Relaxed structures from a DFT study of the intrinsic stacking fault on (111) in a random zinc-blende In0.5Al0.5P alloy

They can include metastable forms and reference structures, such as a clean host or a free molecule. Learned potentials proposed many of the starting structures, and made any amorphous part.

The alloy (36 Al, 36 In and 72 P atoms), relaxed in r2SCAN:
144
Lattice="12.0591 -6.9623 0 0 13.9247 0 -2.0099 1.1604 19.7154" pbc="T T T"
Al 6.016 5.833 0.349
Al 8.033 -4.617 0.4
In 12.004 -4.541 0.396
Al 10.046 -1.152 0.449
Al 8.084 2.312 0.44
In 4.047 2.421 0.389
Al 2.032 5.811 0.426
In 9.978 5.813 0.374
Al -0.013 9.217 0.446
In 1.979 12.714 0.43
In 6.133 -1.189 0.477
In 4.014 9.181 0.5
P 8.043 -4.523 2.811
P 8.019 2.181 2.829
P 2.148 5.764 2.828
P 5.903 5.872 2.752
P 0.124 9.331 2.817
P 9.967 -1.203 2.852
P 3.894 2.377 2.921
P 10.003 5.833 2.89
P 6.138 -1.266 3.012
P -0.008 2.487 2.964
P 2.022 12.633 2.968
P 4.035 9.266 3.062
In 0.036 6.937 3.642
Al 10.007 -3.446 3.655
In 0.006 0.043 3.738
In 4.062 -0.01 3.73
Al 8.046 -0.047 3.691
In 10.063 3.449 3.724
In 6.018 3.505 3.738
Al 2.008 3.551 3.708
Al 4.022 6.964 3.721
In 7.947 7.017 3.712
Al 6.058 10.394 3.72
Al 2.027 10.403 3.755
P 10.032 -3.495 6.025
P 7.974 0.067 6.069
P 2.142 3.556 6.091
P 4.024 6.941 6.139
P 6.032 10.279 6.096
P 1.89 10.399 6.15
P 4.176 0.057 6.246
P 0.103 7.062 6.173
P 6.06 3.488 6.309
P 10.041 3.629 6.272
P 7.871 6.853 6.253
P -0.001 13.822 6.255
In 0.016 4.662 6.946
Al 2.068 8.138 6.911
In 8.007 -2.314 7.015
In 2.049 1.173 7.01
Al 6.098 1.188 7.006
In 10.041 1.203 7.018
Al 4.067 4.67 6.951
Al 5.98 8.075 6.963
In 9.964 8.08 7.015
Al -0.003 11.597 7.048
In 4.016 11.567 6.99
Al 8.028 4.616 7.053
P 4.033 4.629 9.323
P 2.054 8.179 9.274
P 6.118 8.209 9.337
P 6.189 1.061 9.396
P 8.173 4.51 9.435
P 4.045 -2.154 9.535
P 1.981 1.055 9.534
P -0.17 4.69 9.477
P 0.005 11.737 9.454
P 8.027 -2.339 9.593
P 9.969 1.075 9.551
P 9.884 8.058 9.555
In 4.089 2.253 10.234
In 1.977 5.829 10.215
In 6.113 5.817 10.212
Al 6.071 -1.155 10.315
Al 9.981 -1.159 10.338
In -0.076 2.304 10.314
Al 8.053 2.253 10.259
Al 10.022 5.787 10.256
In 0.003 9.305 10.254
Al 8 9.293 10.292
In 4.062 9.352 10.293
Al 2.013 12.747 10.312
P 8.018 2.159 12.635
P 9.907 5.841 12.637
P 6.06 -1.18 12.727
P 10.059 -1.031 12.723
P 7.906 9.248 12.684
P 2.094 12.662 12.713
P 4.01 2.173 12.768
P -0.038 2.345 12.822
P 1.94 5.894 12.751
P 6.109 5.862 12.757
P 0.149 9.236 12.795
P 4.056 9.421 12.836
Al 6.056 -3.45 13.545
Al 4.049 -0.09 13.499
Al 8.034 -0.05 13.507
In 10.043 3.436 13.473
In -0.015 13.861 13.536
In 9.949 -3.426 13.615
In 2.033 3.519 13.63
In 6.041 3.454 13.554
Al 0.001 6.985 13.564
In 4.032 7.021 13.641
Al 8.017 7.016 13.552
Al 2.053 10.424 13.57
P 6.183 -3.544 15.936
P 8.047 -0.15 15.898
P 3.988 -0.045 15.866
P 2.009 10.276 15.945
P 9.975 3.427 15.992
P 0.114 6.902 15.954
P 8.029 7.12 15.972
P 5.891 3.56 16.074
P -0.148 13.977 16.065
P 10.063 -3.427 16.171
P 2.029 3.659 16.172
P 4.066 6.993 16.185
Al 9.997 -5.728 16.828
Al 8.037 -2.338 16.844
In 6.038 1.133 16.816
In 1.988 1.198 16.823
Al 0.002 4.701 16.843
Al 2.026 8.054 16.833
Al 6.045 8.174 16.836
In 4.064 11.514 16.786
In -0.015 11.552 16.829
In 10.07 1.062 16.888
Al 4.024 4.726 16.938
In 7.996 4.713 16.874
P 10.021 -5.761 19.202
P 7.881 -2.209 19.248
P -0.019 4.8 19.217
P 1.986 7.977 19.237
P 5.909 8.231 19.245
P 4.199 4.722 19.324
P 4.075 11.521 19.328
P 2.053 1.156 19.352
P 6.167 1.233 19.364
P 8.063 4.521 19.416
P -0.097 11.469 19.352
P 10.056 1.113 19.467

The alloy (36 Al, 36 In and 72 P atoms), relaxed in r2SCAN:
144
Lattice="12.0591 -6.9623 0 0 13.9247 0 0 -2.3208 19.7135" pbc="T T T"
In 8.151 -4.664 0.408
Al 12.048 -4.603 0.373
Al 10.098 -1.195 0.438
In 6.076 -1.088 0.448
Al 8.011 2.34 0.43
In 11.986 2.29 0.404
Al 4.028 2.352 0.426
Al 2.016 5.742 0.391
In 6.023 5.752 0.426
Al 10.025 5.862 0.431
In 4.024 9.2 0.438
In 1.951 -1.05 0.467
P 11.978 -4.668 2.795
P 10.04 -1.312 2.827
P 4.142 2.294 2.829
P 7.899 2.374 2.813
P 2.153 5.857 2.771
P 10.042 5.937 2.832
P 12.007 2.332 2.918
P 8.159 -4.745 2.956
P 5.904 -1.121 2.967
P 1.991 -0.992 3.02
P 6.047 5.8 3.01
P 4.05 9.137 2.971
In 2.034 3.472 3.627
Al 12.008 -6.9 3.656
In 6.091 -3.513 3.74
Al 10.062 -3.536 3.674
Al 4.014 0.078 3.72
Al 6.015 3.499 3.718
In 9.955 3.54 3.716
In 0.03 6.909 3.726
Al 4.047 6.912 3.748
Al 8.055 6.928 3.712
In 2.021 10.468 3.735
In 8.038 0 3.762
P 12.032 -6.962 6.025
P 9.982 -3.421 6.057
P 4.154 0.081 6.1
P 6.025 3.472 6.138
P 8.03 6.804 6.09
P 3.897 6.914 6.144
P 2.105 3.587 6.161
P 6.194 -3.435 6.253
P 8.073 0.001 6.326
P 12.054 0.138 6.274
P 9.879 3.374 6.258
P 2.014 10.334 6.255
In 2.021 1.189 6.939
Al 6.08 1.196 6.949
Al 4.068 4.66 6.916
In 10.006 -5.794 7.017
In 4.065 -2.309 7.001
Al 8.114 -2.299 7.013
In 12.044 -2.285 7.024
Al 7.986 4.6 6.96
In 11.976 4.603 7.002
Al 2.007 8.111 7.05
In 6.017 8.079 7.002
Al 10.042 1.135 7.053
P 6.043 1.154 9.319
P 4.055 4.708 9.28
P 8.123 4.733 9.335
P 8.201 -2.421 9.403
P 10.184 1.03 9.435
P 3.994 -2.426 9.526
P 1.838 1.215 9.47
P 11.889 4.577 9.544
P 2.018 8.251 9.456
P 6.048 8.288 9.545
P 10.031 -5.816 9.593
P 11.975 -2.406 9.556
In 6.099 -1.225 10.228
In 8.123 2.338 10.209
Al 12.037 2.304 10.248
In 3.986 2.354 10.206
Al 8.075 -4.638 10.322
Al 11.987 -4.642 10.339
In 1.932 -1.178 10.288
Al 10.064 -1.225 10.267
In 2.004 5.822 10.276
Al 10.009 5.816 10.286
In 6.07 5.869 10.305
Al 4.019 9.27 10.32
P 10.035 -1.322 12.645
P 11.928 2.352 12.627
P 8.06 -4.667 12.732
P 0.006 2.442 12.724
P 3.955 2.419 12.738
P 9.919 5.772 12.677
P 4.1 9.184 12.723
P 6.02 -1.306 12.761
P 1.972 -1.143 12.791
P 8.123 2.377 12.754
P 2.15 5.745 12.823
P 6.069 5.936 12.85
Al 6.054 -3.563 13.506
Al 10.035 -3.537 13.499
In 12.05 -0.039 13.512
Al 10.042 3.535 13.518
In 1.988 10.388 13.543
In 11.973 -6.917 13.608
In 4.031 0.041 13.594
In 8.052 -0.03 13.556
Al 2.011 3.481 13.573
In 6.047 3.532 13.65
Al 4.06 6.943 13.574
Al 8.07 6.99 13.562
P 10.041 -3.64 15.883
P 5.995 -3.506 15.877
P 10.065 3.646 15.92
P 4.017 6.799 15.944
P 11.976 -0.031 16.042
P 2.128 3.377 15.966
P 8.206 6.894 15.962
P 7.898 0.079 16.076
P 4.017 0.183 16.125
P 1.85 10.521 16.075
P 0.041 0.039 16.165
P 6.081 3.496 16.198
Al 10.096 -5.828 16.83
In 3.986 -2.254 16.816
In 8.054 -2.342 16.84
In 0.018 4.525 16.83
Al 4.031 4.566 16.805
Al 8.093 4.656 16.805
In 6.077 8.045 16.774
In 2.009 8.104 16.839
Al 2.021 1.181 16.919
Al 5.999 1.211 16.92
In 9.974 1.28 16.879
Al 11.987 4.72 16.866
P 10.169 -5.709 19.228
P 3.908 4.526 19.187
P 8.118 4.576 19.199
P 4.019 -2.182 19.345
P 6.021 1.02 19.297
P 2.02 1.137 19.348
P 11.907 4.742 19.27
P 6.067 8.124 19.31
P 8.221 -2.25 19.397
P 9.912 1.273 19.425
P 0.017 4.491 19.384
P 1.996 8.158 19.361

The alloy (36 Al, 36 In and 72 P atoms), relaxed in r2SCAN:
144
Lattice="12.0591 -6.9623 0 0 13.9247 0 2.0099 1.1604 19.7137" pbc="T T T"
Al 12.026 -4.603 0.366
In 10.143 -1.201 0.449
In 3.973 2.436 0.446
In 8.07 2.404 0.415
Al 2.02 5.83 0.423
Al 6.049 5.835 0.376
Al 10.03 5.842 0.413
Al 4.022 9.204 0.417
In 1.921 12.755 0.378
In 6.031 -1.233 0.469
In 8.046 9.201 0.463
Al 0.053 9.262 0.465
P 12.052 -4.516 2.787
P 12.044 2.176 2.848
P 1.94 5.771 2.831
P 6.163 5.775 2.794
P 9.915 5.873 2.797
P 4.156 9.328 2.793
P 7.909 2.366 2.942
P 1.951 12.787 2.897
P 6.055 -1.301 2.997
P 10.161 -1.272 2.989
P 4.009 2.494 3.002
P 8.061 9.272 3.034
Al 1.957 3.529 3.644
In 4.062 6.942 3.64
Al 10.076 -3.53 3.715
Al 12.072 -0.055 3.684
In 4.022 0.035 3.732
In 8.097 -0.018 3.747
Al 6.028 3.565 3.707
Al 8.027 6.974 3.718
In 11.967 7.029 3.717
In 2.036 10.403 3.726
In 10.037 3.496 3.75
Al 6.054 10.391 3.754
P 1.981 3.473 6.016
P 10.048 -3.645 6.092
P 11.991 0.062 6.065
P 6.163 3.564 6.091
P 8.036 6.946 6.137
P 5.91 10.393 6.149
P 4.12 7.062 6.171
P 4.021 -0.105 6.253
P 8.203 0.054 6.258
P 10.08 3.486 6.319
P 11.89 6.856 6.257
P 2.005 10.588 6.273
In 4.028 4.661 6.94
Al 6.083 8.137 6.917
In 8.032 -2.362 6.995
In 12.021 -2.314 7.019
In 1.926 1.122 7.007
In 6.072 1.176 7.003
Al 10.123 1.187 7.016
Al 8.087 4.674 6.953
Al 9.995 8.076 6.961
In 1.997 8.161 7.018
Al 4.018 11.596 7.047
Al 12.049 4.616 7.053
P 8.05 4.631 9.323
P 6.068 8.18 9.277
P 10.13 8.209 9.335
P 10.207 1.06 9.406
P 12.191 4.509 9.436
P 8.059 -2.153 9.54
P 1.839 1.098 9.545
P 6.005 1.055 9.529
P 3.844 4.686 9.473
P 4.024 11.733 9.451
P 12.043 -2.336 9.595
P 1.923 8.036 9.552
In 8.109 2.257 10.242
In 5.991 5.828 10.208
In 10.13 5.816 10.215
Al 1.985 12.752 10.245
Al 12.015 -4.63 10.285
Al 6.025 -1.176 10.315
Al 10.087 -1.157 10.323
In 3.943 2.295 10.301
Al 12.07 2.254 10.269
Al 1.941 5.803 10.342
In 4.016 9.301 10.256
In 8.078 9.353 10.293
P 12.041 2.16 12.648
P 1.876 12.81 12.622
P 11.924 -4.672 12.674
P 6.102 -1.261 12.719
P 10.077 -1.183 12.735
P 2.027 5.93 12.729
P 5.964 5.893 12.742
P 8.038 2.18 12.779
P 3.988 2.328 12.807
P 10.127 5.864 12.76
P 4.167 9.227 12.798
P 8.074 9.429 12.834
Al 8.06 -0.09 13.493
Al 12.056 -0.055 13.511
Al 12.045 7.019 13.526
In 2.009 10.411 13.466
Al 10.075 -3.454 13.556
In 3.995 -0.067 13.57
In 1.923 3.525 13.591
In 6.042 3.518 13.616
In 10.07 3.463 13.582
Al 4.035 6.977 13.577
In 8.047 7.032 13.635
Al 6.064 10.421 13.569
P 12.069 -0.165 15.902
P 7.989 -0.048 15.855
P 12.064 7.128 15.933
P 6.014 10.269 15.941
P 10.198 -3.56 15.955
P 4.16 6.889 15.975
P 1.942 10.418 15.982
P 3.856 0.048 16.11
P 2.045 3.513 16.14
P 9.923 3.578 16.111
P 6.023 3.662 16.153
P 8.076 7.011 16.175
In 8.068 -2.417 16.77
Al 12.091 -2.377 16.813
In 10.043 1.122 16.787
In 6.001 1.212 16.822
In 2.047 8.041 16.818
Al 10.088 8.134 16.824
Al 1.933 1.239 16.867
Al 4.005 4.689 16.88
Al 8.007 4.742 16.893
In 12.041 4.755 16.885
Al 6.052 8.07 16.885
In 4.011 11.544 16.88
P 12.103 -2.386 19.203
P 10.06 7.986 19.228
P 13.922 -5.706 19.271
P 10.085 1.152 19.324
P 3.873 4.756 19.276
P 8.032 4.79 19.255
P 6.033 8.091 19.326
P 7.945 11.477 19.304
P 6.021 1.195 19.35
P 12.243 4.736 19.43
P 2.138 8.195 19.363
P 4.047 11.459 19.422

The alloy (36 Al, 36 In and 72 P atoms), relaxed in r2SCAN:
144
Lattice="12.0591 -6.9623 0 0 13.9247 0 0 -2.3208 19.7131" pbc="T T T"
Al 10.062 -5.803 0.399
In 8.153 -2.342 0.393
Al 12.054 -2.327 0.4
In 1.967 1.216 0.396
Al 10.062 1.156 0.401
In 11.987 4.636 0.431
Al 4.01 4.712 0.387
Al 8.001 4.683 0.414
Al 1.992 8.021 0.413
In 6.034 8.012 0.396
In 4.015 -2.346 0.457
In 6.062 1.268 0.461
P 10.022 -5.828 2.838
P 11.955 -2.427 2.79
P 10.053 1.176 2.767
P 4.109 4.706 2.799
P 7.898 4.714 2.813
P 2.156 8.036 2.788
P 8.175 -2.374 2.913
P 4.075 -2.179 2.982
P 1.99 1.042 2.953
P 5.934 1.276 3.008
P 12.032 4.763 2.961
P 6.036 7.987 2.962
Al 12.013 -6.922 3.684
Al 10.056 -3.559 3.67
In 6.09 -3.515 3.731
Al 4.017 0.061 3.749
In 2.04 3.483 3.657
In 9.959 3.515 3.712
Al 6.003 3.556 3.713
In 0.03 6.933 3.69
Al 4.044 6.916 3.705
Al 8.047 6.932 3.668
In 2.028 10.426 3.705
In 8.038 0.012 3.786
P 12.048 -6.968 6.056
P 9.979 -3.436 6.06
P 4.15 0.071 6.131
P 6.025 3.507 6.14
P 8.048 6.81 6.062
P 3.904 6.929 6.118
P 12.046 0.148 6.248
P 2.115 3.603 6.191
P 2.007 10.314 6.233
P 6.19 -3.437 6.25
P 8.063 -0.002 6.348
P 9.875 3.359 6.258
Al 6.073 1.213 6.946
Al 4.076 4.686 6.923
In 10.015 -5.801 7.03
In 4.053 -2.327 7.001
Al 8.11 -2.308 7.015
In 12.036 -2.277 7.014
In 2.027 1.2 6.964
Al 7.995 4.613 6.951
In 11.976 4.588 7.001
Al 2.005 8.101 7.038
In 6.03 8.076 6.99
Al 10.037 1.127 7.059
P 6.041 1.165 9.318
P 4.06 4.716 9.286
P 8.13 4.739 9.328
P 8.198 -2.424 9.406
P 10.184 1.025 9.441
P 2.015 8.247 9.443
P 3.99 -2.434 9.524
P 11.97 -2.402 9.55
P 1.844 1.216 9.494
P 11.895 4.572 9.544
P 6.054 8.287 9.536
P 10.034 -5.819 9.602
In 6.093 -1.219 10.217
In 8.124 2.345 10.205
Al 12.038 2.301 10.247
In 3.99 2.363 10.222
Al 8.078 -4.639 10.324
Al 11.989 -4.636 10.342
In 1.936 -1.183 10.3
Al 10.059 -1.229 10.276
In 2.002 5.824 10.268
Al 10.015 5.812 10.289
In 6.078 5.874 10.302
Al 4.018 9.262 10.307
P 11.926 2.356 12.625
P 8.069 -4.667 12.734
P 10.026 -1.323 12.656
P 8.117 2.389 12.75
P 0.009 2.451 12.727
P 9.925 5.772 12.681
P 4.097 9.182 12.707
P 6.014 -1.301 12.752
P 1.983 -1.149 12.806
P 3.959 2.428 12.757
P 2.149 5.755 12.811
P 6.071 5.949 12.845
Al 6.054 -3.567 13.478
Al 10.042 -3.539 13.52
In 12.047 -0.037 13.5
Al 10.038 3.534 13.522
In 11.982 -6.913 13.601
In 4.036 0.048 13.617
In 8.039 -0.017 13.55
Al 2.011 3.499 13.573
Al 4.058 6.947 13.567
Al 8.076 6.989 13.564
In 1.99 10.375 13.551
In 6.05 3.554 13.658
P 5.994 -3.523 15.839
P 10.052 -3.655 15.913
P 10.059 3.631 15.927
P 4.012 6.803 15.937
P 11.971 -0.035 16.024
P 2.122 3.409 15.964
P 8.208 6.886 15.965
P 7.872 0.095 16.072
P 1.858 10.484 16.086
P 0.059 0.033 16.154
P 4.023 0.186 16.158
P 6.081 3.538 16.205
Al 10.106 -5.865 16.833
In 3.997 -2.273 16.785
In 8.036 -2.34 16.782
Al 4.023 4.587 16.823
Al 8.107 4.662 16.837
Al 11.997 4.708 16.832
In 6.074 8.039 16.759
Al 2.02 1.217 16.895
Al 5.995 1.267 16.921
In 9.971 1.255 16.869
In 0.015 4.546 16.859
In 1.999 8.068 16.867
P 10.198 -5.887 19.226
P 3.897 4.596 19.213
P 8.186 4.59 19.242
P 11.949 4.682 19.21
P 4.04 -2.301 19.299
P 8.138 -2.262 19.318
P 2.019 1.328 19.296
P 6.005 1.35 19.296
P 6.072 8.085 19.288
P 12.03 -2.35 19.423
P 9.888 1.101 19.406
P 1.972 7.954 19.397

The alloy (36 Al, 36 In and 72 P atoms), relaxed in r2SCAN:
144
Lattice="12.0591 -6.9623 0 0 13.9247 0 2.0099 1.1604 19.7135" pbc="T T T"
Al 12.058 -2.317 0.435
Al 10.08 1.149 0.411
In 1.948 1.246 0.364
In 6.078 1.272 0.427
In 11.995 4.618 0.394
Al 3.989 4.683 0.395
Al 8.01 4.696 0.432
Al 1.952 8.02 0.431
In 6.058 8.048 0.378
Al 10.044 8.131 0.37
In 4.028 11.53 0.429
In 8.128 -2.367 0.465
P 10.181 1.118 2.78
P 4.003 4.521 2.802
P 7.934 4.762 2.842
P 1.915 8.016 2.819
P 9.915 8.185 2.779
P 12.026 -2.36 2.859
P 1.971 1.281 2.911
P 12.072 4.67 2.909
P 6.125 8.173 2.937
P 4.173 11.529 2.949
P 8.059 -2.446 3.012
P 6.088 1.319 2.962
Al 12.045 -0.069 3.638
Al 1.985 3.521 3.638
Al 10.061 -3.53 3.679
In 4.034 0.027 3.719
In 8.118 -0.002 3.712
In 10.004 3.483 3.743
Al 6.029 3.568 3.678
In 4.04 6.922 3.672
Al 8.038 7.005 3.704
In 11.97 7.029 3.747
In 2.046 10.398 3.76
Al 6.077 10.403 3.776
P 11.971 0.054 6.035
P 2.018 3.483 6.02
P 10.061 -3.645 6.071
P 6.163 3.571 6.074
P 8.054 6.969 6.133
P 4.018 -0.111 6.245
P 8.202 0.055 6.235
P 4.117 7.069 6.202
P 5.927 10.408 6.172
P 10.058 3.475 6.317
P 11.897 6.856 6.285
P 1.999 10.582 6.303
Al 8.082 4.687 6.94
Al 6.093 8.148 6.92
In 8.056 -2.355 6.997
In 12.036 -2.317 7.002
In 1.937 1.13 7.012
In 6.069 1.179 6.982
Al 10.114 1.18 7.011
In 4.047 4.67 6.968
In 1.976 8.147 7.021
Al 10.007 8.089 6.969
Al 12.035 4.608 7.055
Al 4.02 11.594 7.055
P 8.047 4.642 9.312
P 6.072 8.185 9.285
P 10.135 8.218 9.342
P 10.208 1.06 9.401
P 12.182 4.509 9.44
P 8.068 -2.149 9.541
P 6.005 1.055 9.511
P 3.856 4.689 9.496
P 4.026 11.736 9.455
P 12.049 -2.337 9.583
P 1.849 1.098 9.551
P 1.917 8.035 9.556
In 8.105 2.264 10.218
In 6 5.837 10.228
In 10.124 5.822 10.214
Al 1.982 12.747 10.245
Al 12.024 -4.628 10.286
Al 6.031 -1.172 10.308
Al 10.095 -1.156 10.319
In 3.953 2.295 10.311
Al 12.066 2.254 10.275
Al 1.94 5.802 10.342
In 4.013 9.304 10.257
In 8.082 9.358 10.302
P 1.873 12.798 12.623
P 11.934 -4.675 12.675
P 6.108 -1.261 12.71
P 10.079 -1.186 12.729
P 12.031 2.157 12.655
P 2.02 5.927 12.728
P 8.021 2.182 12.751
P 3.991 2.331 12.817
P 5.966 5.899 12.762
P 10.117 5.864 12.76
P 4.156 9.235 12.801
P 8.081 9.429 12.845
Al 8.065 -0.08 13.477
Al 12.05 -0.06 13.514
Al 12.044 7.01 13.519
In 1.994 10.404 13.493
Al 10.09 -3.455 13.557
In 3.998 -0.071 13.554
In 1.926 3.527 13.604
In 6.046 3.522 13.633
In 10.046 3.457 13.562
Al 4.023 6.982 13.57
Al 6.066 10.423 13.563
In 8.051 7.036 13.662
P 8.005 -0.025 15.838
P 12.061 -0.174 15.905
P 12.068 7.108 15.924
P 6.026 10.277 15.934
P 10.232 -3.558 15.956
P 4.139 6.9 15.96
P 1.917 10.408 16.017
P 3.868 0.042 16.09
P 9.876 3.565 16.086
P 2.06 3.516 16.157
P 6.032 3.664 16.176
P 8.082 7.024 16.21
In 8.096 -2.398 16.714
Al 12.115 -2.372 16.847
In 10.055 1.13 16.805
Al 1.944 1.226 16.831
In 6.004 1.203 16.814
In 2.024 8.022 16.845
Al 10.113 8.14 16.824
In 4.011 11.542 16.847
Al 4.021 4.707 16.877
In 11.975 4.731 16.87
Al 8.005 4.755 16.929
Al 6.03 8.072 16.859
P 13.949 -5.765 19.208
P 8.099 -2.349 19.23
P 10.192 8.067 19.223
P 12.202 -2.384 19.252
P 6.04 1.166 19.337
P 10.164 1.192 19.347
P 4.009 4.826 19.265
P 8.019 4.845 19.303
P 5.904 8.078 19.27
P 14.033 1.119 19.4
P 11.889 4.573 19.409
P 3.983 11.417 19.371

The alloy (36 Al, 36 In and 72 P atoms), relaxed in r2SCAN:
144
Lattice="12.0591 -6.9623 0 0 13.9247 0 -2.0099 1.1604 19.7159" pbc="T T T"
Al 10.057 -5.779 0.35
Al 10.049 1.14 0.439
In 6.096 1.249 0.394
In 1.971 1.26 0.366
Al 0.01 4.635 0.42
Al 3.975 4.725 0.398
Al 8.023 4.679 0.372
In 6.019 8.041 0.373
Al 1.992 8.053 0.448
In -0.038 11.571 0.406
In 8.126 -2.343 0.473
In 4.008 11.527 0.493
P 8.036 4.673 2.742
P 10.017 -5.684 2.751
P 9.947 1.07 2.825
P -0.016 4.506 2.822
P 3.914 4.753 2.82
P 2.111 8.173 2.844
P 6.167 1.125 2.915
P 2.053 1.314 2.912
P 5.896 8.171 2.926
P 0.146 11.549 2.928
P 8.019 -2.355 3.03
P 4.035 11.48 3.038
In 0.029 6.932 3.639
Al 10.04 -3.485 3.651
Al 8.046 -0.052 3.714
In -0.005 0.046 3.692
In 4.067 0.001 3.724
In 6 3.523 3.742
In 10.057 3.468 3.712
Al 2.015 3.553 3.666
Al 3.99 6.988 3.715
In 7.999 7 3.707
Al 6.029 10.4 3.746
Al 2.045 10.395 3.751
P 10.068 -3.515 6.03
P 7.963 0.055 6.092
P 2.152 3.562 6.063
P 4.015 6.961 6.14
P 6.027 10.284 6.122
P 4.171 0.057 6.247
P 0.099 7.065 6.178
P 1.895 10.397 6.153
P -0.006 13.816 6.221
P 6.047 3.493 6.316
P 10.026 3.629 6.266
P 7.894 6.847 6.253
Al 4.06 4.684 6.944
Al 2.062 8.143 6.924
In 8.03 -2.332 7.014
In 2.039 1.179 6.985
Al 6.088 1.19 7.015
In 10.033 1.201 7.02
In 0.034 4.664 6.951
Al 5.99 8.071 6.953
In 9.979 8.071 7.033
Al -0.009 11.594 7.028
In 4.012 11.571 7.008
Al 8.021 4.614 7.06
P 4.024 4.638 9.316
P 2.049 8.185 9.286
P 6.121 8.205 9.331
P 6.183 1.063 9.405
P 8.165 4.507 9.442
P 0.001 11.737 9.436
P 4.042 -2.151 9.548
P 1.977 1.056 9.512
P -0.163 4.692 9.482
P 8.031 -2.342 9.593
P 9.962 1.078 9.555
P 9.886 8.054 9.566
In 4.079 2.26 10.223
In 1.978 5.836 10.23
In 6.105 5.816 10.216
Al 6.074 -1.156 10.318
Al 9.983 -1.16 10.336
In -0.071 2.302 10.31
Al 8.046 2.253 10.273
Al 10.023 5.779 10.252
In -0.005 9.31 10.258
Al 8 9.292 10.293
In 4.069 9.351 10.293
Al 2.003 12.751 10.304
P 9.914 5.83 12.63
P 6.064 -1.186 12.731
P 10.064 -1.037 12.721
P 8.011 2.157 12.654
P 7.913 9.248 12.684
P 2.086 12.665 12.703
P 4.004 2.179 12.756
P -0.029 2.334 12.814
P 1.947 5.898 12.765
P 6.103 5.864 12.761
P 0.144 9.236 12.8
P 4.067 9.425 12.837
Al 4.044 -0.086 13.474
Al 8.04 -0.059 13.511
In 10.038 3.433 13.493
Al 8.027 7.009 13.529
In -0.021 13.857 13.549
Al 6.067 -3.454 13.562
In 9.966 -3.435 13.608
In 2.028 3.519 13.634
In 6.026 3.459 13.565
Al 0.001 6.983 13.568
Al 2.055 10.425 13.554
In 4.035 7.034 13.662
P 3.979 -0.031 15.834
P 8.058 -0.168 15.902
P 8.045 7.109 15.936
P 2.014 10.283 15.924
P 6.201 -3.551 15.963
P 9.963 3.437 16.016
P 0.105 6.902 15.958
P 5.853 3.575 16.09
P -0.156 13.969 16.083
P 10.094 -3.447 16.164
P 2.009 3.654 16.175
P 4.06 7.022 16.21
In 4.07 11.534 16.746
Al 9.985 -5.739 16.841
Al 8.088 -2.365 16.843
In 6.039 1.129 16.767
In 1.982 1.192 16.82
Al 2.003 8.074 16.83
Al 6.087 8.148 16.833
In -0.003 11.545 16.828
In 10.065 1.068 16.891
Al 0.003 4.706 16.87
In 7.968 4.723 16.867
Al 3.972 4.754 16.938
P 8.175 -2.369 19.243
P 1.872 8.088 19.226
P 6.164 8.081 19.234
P 9.947 8.158 19.223
P 4.068 -2.338 19.271
P 2.024 1.149 19.343
P 6.155 1.187 19.296
P 0.001 4.832 19.255
P 3.979 4.841 19.317
P -0.022 11.425 19.345
P 7.898 4.562 19.404
P 10.026 1.139 19.466
